Relaxed crystal structures

Cu2ZnSnS4 (I-42m), relaxed in r2SCAN:
{"group": "I-42m", "cell": {"a": 5.404, "c": 10.855}, "sites": [["Cu", "4d", 0, 0.5, 0.25], ["Zn", "2a", 0, 0, 0], ["Sn", "2b", 0, 0, 0.5], ["S", "8i", 0.2424, 0.2424, 0.1328]]}

Cu2CdSnSe4 (I-42m), relaxed in r2SCAN:
{"group": "I-42m", "cell": {"a": 5.853, "c": 11.467}, "sites": [["Cu", "4d", 0, 0.5, 0.25], ["Cd", "2a", 0, 0, 0], ["Sn", "2b", 0, 0, 0.5], ["Se", "8i", 0.2441, 0.2441, 0.3595]]}

Sc2CoCuSn2 (P-4m2), relaxed in r2SCAN:
{"group": "P-4m2", "cell": {"a": 4.392, "c": 6.211}, "sites": [["Co", "1a", 0, 0, 0], ["Cu", "1c", 0.5, 0.5, 0.5], ["Sn", "2g", 0, 0.5, 0.242], ["Sc", "2g", 0, 0.5, 0.7493]]}
